Relaxed structures from a DFT study of the reaction CH3* + H* → CH4(g) (recombinative desorption) at facing atoms of two dimer rows (Ge-CH3 and Ge-H) on otherwise H-covered Si(001)-2×1

They can include metastable forms and reference structures, such as a clean host or a free molecule. Learned potentials proposed many of the starting structures, and made any amorphous part.

A slab (CGe2H50Si110), relaxed in r2SCAN+rVV10 with the first 64 atoms held:
163
Lattice="15.3748 0 0 0 15.3748 0 0 0 25" pbc="T T F"
H 1.922 0.789 6
H 5.766 0.789 6
H 9.609 0.789 6
H 13.453 0.789 6
H 1.922 3.055 6
H 5.766 3.055 6
H 9.609 3.055 6
H 13.453 3.055 6
H 1.922 4.633 6
H 5.766 4.633 6
H 9.609 4.633 6
H 13.453 4.633 6
H 1.922 6.899 6
H 5.766 6.899 6
H 9.609 6.899 6
H 13.453 6.899 6
H 1.922 8.476 6
H 5.766 8.476 6
H 9.609 8.476 6
H 13.453 8.476 6
H 1.922 10.742 6
H 5.766 10.742 6
H 9.609 10.742 6
H 13.453 10.742 6
H 1.922 12.32 6
H 5.766 12.32 6
H 9.609 12.32 6
H 13.453 12.32 6
H 1.922 14.586 6
H 5.766 14.586 6
H 9.609 14.586 6
H 13.453 14.586 6
Si 1.922 1.922 6.968
Si 5.766 1.922 6.968
Si 9.609 1.922 6.968
Si 13.453 1.922 6.968
Si 1.922 5.766 6.968
Si 5.766 5.766 6.968
Si 9.609 5.766 6.968
Si 13.453 5.766 6.968
Si 1.922 9.609 6.968
Si 5.766 9.609 6.968
Si 9.609 9.609 6.968
Si 13.453 9.609 6.968
Si 1.922 13.453 6.968
Si 5.766 13.453 6.968
Si 9.609 13.453 6.968
Si 13.453 13.453 6.968
Si 0 1.922 8.327
Si 3.844 1.922 8.327
Si 7.687 1.922 8.327
Si 11.531 1.922 8.327
Si 0 5.766 8.327
Si 3.844 5.766 8.327
Si 7.687 5.766 8.327
Si 11.531 5.766 8.327
Si 0 9.609 8.327
Si 3.844 9.609 8.327
Si 7.687 9.609 8.327
Si 11.531 9.609 8.327
Si 0 13.453 8.327
Si 3.844 13.453 8.327
Si 7.687 13.453 8.327
Si 11.531 13.453 8.327
Si 3.876 0 9.683
Si 7.655 0 9.683
Si 11.564 0 9.684
Si 15.341 0 9.683
Si 3.875 3.843 9.683
Si 7.656 3.844 9.684
Si 11.564 3.843 9.683
Si 15.342 3.843 9.683
Si 3.877 7.687 9.685
Si 7.654 7.687 9.685
Si 11.564 7.687 9.685
Si 15.343 7.687 9.686
Si 3.875 11.531 9.684
Si 7.656 11.531 9.684
Si 11.564 11.531 9.683
Si 15.342 11.532 9.683
Si 1.921 0 10.957
Si 9.61 0 10.957
Si 1.92 3.844 10.958
Si 9.611 3.845 10.959
Si 1.924 7.687 10.962
Si 9.609 7.687 10.961
Si 1.92 11.531 10.958
Si 9.611 11.529 10.96
Si 5.766 0 11.123
Si 13.453 0 11.126
Si 5.765 3.841 11.122
Si 13.453 3.842 11.124
Si 5.766 7.687 11.129
Si 13.453 7.687 11.128
Si 5.765 11.533 11.122
Si 13.453 11.532 11.124
Si 1.921 1.921 12.273
Si 9.609 1.922 12.273
Si 1.923 5.764 12.277
Si 9.61 5.766 12.278
Si 1.923 9.61 12.277
Si 9.61 9.608 12.278
Si 1.921 13.454 12.273
Si 9.609 13.453 12.273
Si 5.766 1.92 12.525
Si 13.452 1.922 12.527
Si 5.768 5.76 12.525
Si 13.453 5.762 12.526
Si 5.768 9.615 12.525
Si 13.453 9.613 12.526
Si 5.766 13.454 12.525
Si 13.452 13.453 12.527
Si 0.109 1.921 13.767
Si 3.735 1.916 13.764
Si 7.796 1.917 13.765
Si 11.421 1.922 13.767
Si 3.739 5.743 13.763
Si 0.107 5.762 13.769
Si 7.796 5.754 13.763
Si 11.425 5.765 13.771
Si 0.107 9.612 13.769
Si 3.739 9.632 13.763
Si 7.796 9.621 13.764
Si 11.425 9.609 13.771
Si 0.109 13.453 13.767
Si 3.735 13.459 13.764
Si 7.796 13.457 13.765
Si 11.421 13.453 13.767
Si 0.717 0 14.986
Si 3.125 0 14.986
Si 8.405 0 14.986
Si 10.813 0 14.987
Si 0.719 3.841 14.988
Si 3.128 3.832 14.987
Si 8.403 3.837 14.983
Si 10.811 3.843 14.987
Si 0.685 7.687 14.993
Ge 3.132 7.687 15.02
Si 10.835 7.687 14.992
Si 0.719 11.534 14.988
Si 3.128 11.543 14.987
Si 8.402 11.538 14.983
Si 10.811 11.532 14.988
Ge 8.381 7.687 15.059
H 0.182 0 16.38
H 3.662 0 16.379
H 7.868 -0.001 16.38
H 11.348 0 16.381
H 0.184 3.839 16.383
H 3.666 3.835 16.38
H 7.867 3.836 16.378
H 11.344 3.84 16.383
H 0.142 7.687 16.384
H 11.381 7.688 16.384
H 0.184 11.535 16.383
H 3.666 11.54 16.38
H 7.867 11.538 16.378
H 11.344 11.535 16.383
H 3.686 7.688 16.454
C 7.649 7.685 16.894
H 7.037 6.796 17.042
H 7.035 8.572 17.044
H 8.461 7.685 17.618

A slab (CGe2H52Si110), relaxed in r2SCAN+rVV10 with the first 64 atoms held:
165
Lattice="15.3748 0 0 0 15.3748 0 0 0 25" pbc="T T F"
H 1.922 0.789 6
H 5.766 0.789 6
H 9.609 0.789 6
H 13.453 0.789 6
H 1.922 3.055 6
H 5.766 3.055 6
H 9.609 3.055 6
H 13.453 3.055 6
H 1.922 4.633 6
H 5.766 4.633 6
H 9.609 4.633 6
H 13.453 4.633 6
H 1.922 6.899 6
H 5.766 6.899 6
H 9.609 6.899 6
H 13.453 6.899 6
H 1.922 8.476 6
H 5.766 8.476 6
H 9.609 8.476 6
H 13.453 8.476 6
H 1.922 10.742 6
H 5.766 10.742 6
H 9.609 10.742 6
H 13.453 10.742 6
H 1.922 12.32 6
H 5.766 12.32 6
H 9.609 12.32 6
H 13.453 12.32 6
H 1.922 14.586 6
H 5.766 14.586 6
H 9.609 14.586 6
H 13.453 14.586 6
Si 1.922 1.922 6.968
Si 5.766 1.922 6.968
Si 9.609 1.922 6.968
Si 13.453 1.922 6.968
Si 1.922 5.766 6.968
Si 5.766 5.766 6.968
Si 9.609 5.766 6.968
Si 13.453 5.766 6.968
Si 1.922 9.609 6.968
Si 5.766 9.609 6.968
Si 9.609 9.609 6.968
Si 13.453 9.609 6.968
Si 1.922 13.453 6.968
Si 5.766 13.453 6.968
Si 9.609 13.453 6.968
Si 13.453 13.453 6.968
Si 0 1.922 8.327
Si 3.844 1.922 8.327
Si 7.687 1.922 8.327
Si 11.531 1.922 8.327
Si 0 5.766 8.327
Si 3.844 5.766 8.327
Si 7.687 5.766 8.327
Si 11.531 5.766 8.327
Si 0 9.609 8.327
Si 3.844 9.609 8.327
Si 7.687 9.609 8.327
Si 11.531 9.609 8.327
Si 0 13.453 8.327
Si 3.844 13.453 8.327
Si 7.687 13.453 8.327
Si 11.531 13.453 8.327
Si 3.876 0 9.683
Si 7.655 0 9.683
Si 11.564 0 9.682
Si 15.341 0 9.682
Si 3.876 3.844 9.685
Si 7.655 3.844 9.685
Si 11.563 3.843 9.683
Si 15.343 3.843 9.683
Si 3.877 7.687 9.687
Si 7.653 7.687 9.686
Si 11.562 7.687 9.686
Si 15.344 7.687 9.686
Si 3.876 11.531 9.684
Si 7.655 11.531 9.684
Si 11.564 11.532 9.682
Si 15.342 11.532 9.682
Si 1.921 -0.001 10.955
Si 9.61 -0.001 10.956
Si 1.921 3.845 10.96
Si 9.61 3.845 10.959
Si 1.924 7.686 10.964
Si 9.607 7.687 10.963
Si 1.92 11.531 10.957
Si 9.611 11.531 10.958
Si 5.766 0 11.124
Si 13.453 -0.001 11.124
Si 5.765 3.843 11.126
Si 13.453 3.841 11.121
Si 5.765 7.686 11.132
Si 13.453 7.688 11.125
Si 5.765 11.533 11.124
Si 13.453 11.534 11.121
Si 1.92 1.92 12.27
Si 9.61 1.92 12.271
Si 1.925 5.764 12.283
Si 9.607 5.764 12.28
Si 1.921 9.611 12.275
Si 9.609 9.611 12.276
Si 1.921 13.453 12.273
Si 9.61 13.454 12.272
Si 5.765 1.92 12.526
Si 13.453 1.92 12.523
Si 5.765 5.761 12.536
Si 13.454 5.761 12.521
Si 5.765 9.614 12.528
Si 13.453 9.615 12.521
Si 5.766 13.454 12.526
Si 13.453 13.453 12.525
Si 0.107 1.919 13.763
Si 3.732 1.915 13.762
Si 7.798 1.915 13.764
Si 11.423 1.92 13.764
Si 3.736 5.744 13.779
Si 7.795 5.744 13.774
Si 0.104 5.762 13.767
Si 11.428 5.762 13.766
Si 0.104 9.614 13.765
Si 3.734 9.632 13.762
Si 7.796 9.632 13.764
Si 11.427 9.614 13.765
Si 0.109 13.453 13.766
Si 3.734 13.458 13.766
Si 7.797 13.458 13.765
Si 11.422 13.454 13.766
Si 0.716 0 14.985
Si 3.124 0 14.986
Si 8.407 0 14.986
Si 10.815 0 14.986
Si 0.713 3.839 14.986
Si 3.12 3.825 14.99
Si 8.411 3.827 14.989
Si 10.818 3.84 14.986
Si 0.676 7.689 14.989
Ge 3.119 7.695 15.026
Ge 8.412 7.691 15.024
Si 10.856 7.689 14.989
Si 0.717 11.534 14.988
Si 3.126 11.542 14.988
Si 8.406 11.543 14.988
Si 10.814 11.534 14.988
H 0.179 0 16.379
H 3.661 0.002 16.379
H 7.87 0.001 16.379
H 11.351 0.001 16.379
H 0.175 3.834 16.379
H 3.648 3.806 16.385
H 7.883 3.815 16.385
H 11.354 3.838 16.38
H 0.134 7.689 16.38
H 11.402 7.69 16.378
H 0.181 11.535 16.381
H 3.665 11.535 16.38
H 7.868 11.539 16.381
H 11.351 11.536 16.381
H 3.652 7.72 16.463
H 7.877 7.704 16.461
H 5.625 5.868 16.555
C 5.65 5.935 17.643
H 5.854 6.963 17.933
H 6.435 5.285 18.025
H 4.687 5.625 18.044

A slab (CGe2H50Si110), relaxed in r2SCAN+rVV10 with the first 64 atoms held:
163
Lattice="15.3748 0 0 0 15.3748 0 0 0 25" pbc="T T F"
H 1.922 0.789 6
H 5.766 0.789 6
H 9.609 0.789 6
H 13.453 0.789 6
H 1.922 3.055 6
H 5.766 3.055 6
H 9.609 3.055 6
H 13.453 3.055 6
H 1.922 4.633 6
H 5.766 4.633 6
H 9.609 4.633 6
H 13.453 4.633 6
H 1.922 6.899 6
H 5.766 6.899 6
H 9.609 6.899 6
H 13.453 6.899 6
H 1.922 8.476 6
H 5.766 8.476 6
H 9.609 8.476 6
H 13.453 8.476 6
H 1.922 10.742 6
H 5.766 10.742 6
H 9.609 10.742 6
H 13.453 10.742 6
H 1.922 12.32 6
H 5.766 12.32 6
H 9.609 12.32 6
H 13.453 12.32 6
H 1.922 14.586 6
H 5.766 14.586 6
H 9.609 14.586 6
H 13.453 14.586 6
Si 1.922 1.922 6.968
Si 5.766 1.922 6.968
Si 9.609 1.922 6.968
Si 13.453 1.922 6.968
Si 1.922 5.766 6.968
Si 5.766 5.766 6.968
Si 9.609 5.766 6.968
Si 13.453 5.766 6.968
Si 1.922 9.609 6.968
Si 5.766 9.609 6.968
Si 9.609 9.609 6.968
Si 13.453 9.609 6.968
Si 1.922 13.453 6.968
Si 5.766 13.453 6.968
Si 9.609 13.453 6.968
Si 13.453 13.453 6.968
Si 0 1.922 8.327
Si 3.844 1.922 8.327
Si 7.687 1.922 8.327
Si 11.531 1.922 8.327
Si 0 5.766 8.327
Si 3.844 5.766 8.327
Si 7.687 5.766 8.327
Si 11.531 5.766 8.327
Si 0 9.609 8.327
Si 3.844 9.609 8.327
Si 7.687 9.609 8.327
Si 11.531 9.609 8.327
Si 0 13.453 8.327
Si 3.844 13.453 8.327
Si 7.687 13.453 8.327
Si 11.531 13.453 8.327
Si 3.876 0 9.683
Si 7.655 0 9.683
Si 11.565 0 9.682
Si 15.341 0 9.682
Si 3.874 3.844 9.685
Si 7.657 3.844 9.685
Si 11.563 3.843 9.682
Si 15.343 3.843 9.682
Si 3.877 7.687 9.687
Si 7.654 7.687 9.687
Si 11.561 7.687 9.689
Si 15.345 7.687 9.688
Si 3.874 11.531 9.684
Si 7.657 11.531 9.684
Si 11.563 11.532 9.681
Si 15.343 11.532 9.682
Si 1.92 0 10.954
Si 9.61 0 10.954
Si 1.92 3.845 10.961
Si 9.611 3.845 10.961
Si 1.926 7.687 10.967
Si 9.604 7.687 10.968
Si 1.92 11.53 10.961
Si 9.611 11.53 10.961
Si 5.765 0 11.123
Si 13.453 -0.001 11.124
Si 5.766 3.84 11.123
Si 13.453 3.839 11.118
Si 5.766 7.686 11.131
Si 13.453 7.688 11.128
Si 5.766 11.536 11.122
Si 13.453 11.536 11.118
Si 1.92 1.92 12.271
Si 9.61 1.92 12.271
Si 1.919 5.768 12.286
Si 9.61 5.768 12.287
Si 1.919 9.606 12.285
Si 9.612 9.606 12.286
Si 1.921 13.454 12.271
Si 9.61 13.454 12.271
Si 5.765 1.92 12.526
Si 13.453 1.921 12.524
Si 5.766 5.759 12.528
Si 13.452 5.755 12.519
Si 5.766 9.615 12.524
Si 13.452 9.62 12.519
Si 5.766 13.456 12.526
Si 13.453 13.453 12.525
Si 0.108 1.92 13.764
Si 3.733 1.915 13.763
Si 7.798 1.915 13.763
Si 11.423 1.92 13.764
Si 3.743 5.739 13.771
Si 7.787 5.74 13.773
Si 0.098 5.758 13.769
Si 11.432 5.759 13.77
Si 0.099 9.617 13.769
Si 3.745 9.636 13.768
Si 7.787 9.635 13.769
Si 11.432 9.616 13.77
Si 0.109 13.454 13.765
Si 3.734 13.461 13.763
Si 7.798 13.46 13.764
Si 11.422 13.454 13.765
Si 0.716 0 14.985
Si 3.124 0 14.986
Si 8.407 0 14.986
Si 10.815 0 14.985
Si 0.714 3.838 14.988
Si 3.122 3.825 14.989
Si 8.408 3.826 14.989
Si 10.816 3.838 14.988
Si 0.658 7.688 14.99
Ge 3.111 7.689 15.01
Ge 8.418 7.688 15.017
Si 10.871 7.688 14.992
Si 0.718 11.536 14.989
Si 3.127 11.548 14.988
Si 8.404 11.547 14.988
Si 10.813 11.536 14.989
H 0.179 0 16.379
H 3.661 0.001 16.379
H 7.87 0 16.379
H 11.352 0.001 16.379
H 0.179 3.833 16.382
H 3.655 3.818 16.383
H 7.876 3.817 16.384
H 11.353 3.833 16.381
H 5.742 5.718 16.413
H 0.112 7.688 16.378
H 11.419 7.688 16.379
H 0.182 11.539 16.383
H 3.664 11.548 16.381
H 7.867 11.547 16.381
H 11.349 11.541 16.383
H 5.777 7.293 17.239
C 5.718 6.215 17.383
H 4.788 5.964 17.891
H 6.565 5.88 17.979
